Relaxed structures from a DFT study of the aqueous cleavage of the Hf-O bond of Hf(OH)3-OHf(OH)3 (a cluster model of HfO2) by Cl⁻; 3 further explicit waters

They can include metastable forms and fragments. Learned potentials proposed many of the starting structures.

The reactants' complex (1 Cl, 12 H, 2 Hf and 10 O atoms, charge -1, singlet), relaxed in B3LYP-D4 in a continuum of water:
25
pbc="F F F"
O -0.316 -2.231 0.731
Hf 1.297 -1.131 1.371
O 1.375 -1.939 3.166
O 0.961 0.789 2.02
O 1.169 -0.235 -0.622
Hf -0.279 0.883 -1.797
O 1.03 2.317 -2.33
O -2.035 1.806 -2.231
O -0.053 -0.227 -3.459
Cl -3.674 1.204 0.683
O -0.619 1.883 0.24
O 3.159 -1.667 0.777
O -1.678 -0.662 -0.854
H -0.804 -2.769 1.371
H 1.415 -2.338 4.038
H 0.777 0.942 2.958
H 1.234 3.134 -1.856
H -2.769 1.82 -1.594
H -0.676 -0.858 -3.843
H 2.004 -0.325 -1.108
H -0.049 1.519 0.987
H -1.557 1.801 0.536
H 3.724 -2.167 1.383
H -1.229 -1.313 -0.228
H -2.407 -0.234 -0.341

The products' complex (1 Cl, 12 H, 2 Hf and 10 O atoms, charge -1, singlet), relaxed in B3LYP-D4 in a continuum of water:
25
pbc="F F F"
O 2.295 -2.914 1.505
Hf 1.574 -1.851 -0.021
O -0.362 -2.468 0.235
O 2.048 -0.037 0.858
O 0.922 -0.683 -1.657
Hf -1.809 1.71 0.278
O -3.694 1.605 -0.463
O -2.311 2.655 1.984
O -1.608 -0.112 1.029
Cl -1.314 3.953 -0.943
O -1.096 0.846 -1.696
O 2.77 -2.785 -1.388
O 0.419 1.942 0.667
H 2.766 -3.444 2.153
H -0.534 -3.129 0.92
H 2.424 -0.066 1.75
H -3.922 1.108 -1.26
H -2.569 3.578 2.107
H -1.2 -0.961 0.747
H 1.151 -0.945 -2.559
H -0.263 0.223 -1.692
H -0.984 1.459 -2.439
H 3.343 -3.498 -1.073
H 1.066 1.154 0.742
H 0.887 2.66 0.214

An intermediate (1 Cl, 12 H, 2 Hf and 10 O atoms, charge -1, singlet), relaxed in B3LYP-D4 in a continuum of water:
25
pbc="F F F"
O 3.229 -0.839 -0.135
Hf 1.53 -0.477 -1.219
O 2.189 1.222 -2.117
O 2.115 -1.755 -2.708
O 0.636 0.794 0.358
Hf -1.233 0.999 1.458
O -0.293 1.362 3.2
O -3.09 1.164 2.209
O -1.196 -1.073 1.498
Cl -1.168 3.475 0.713
O 0.642 -2.156 0.083
O -0.445 -0.526 -1.988
O -2.148 0.702 -0.605
H 3.376 -1.54 0.512
H 1.974 2.106 -1.79
H 1.542 -1.948 -3.462
H 0.661 1.417 3.347
H -3.979 1.139 1.834
H -2.031 -1.559 1.555
H 1.24 1.528 0.551
H -0.116 -1.794 0.667
H 1.27 -2.583 0.685
H -0.801 -1.353 -2.341
H -1.484 0.19 -1.226
H -2.418 1.502 -1.081
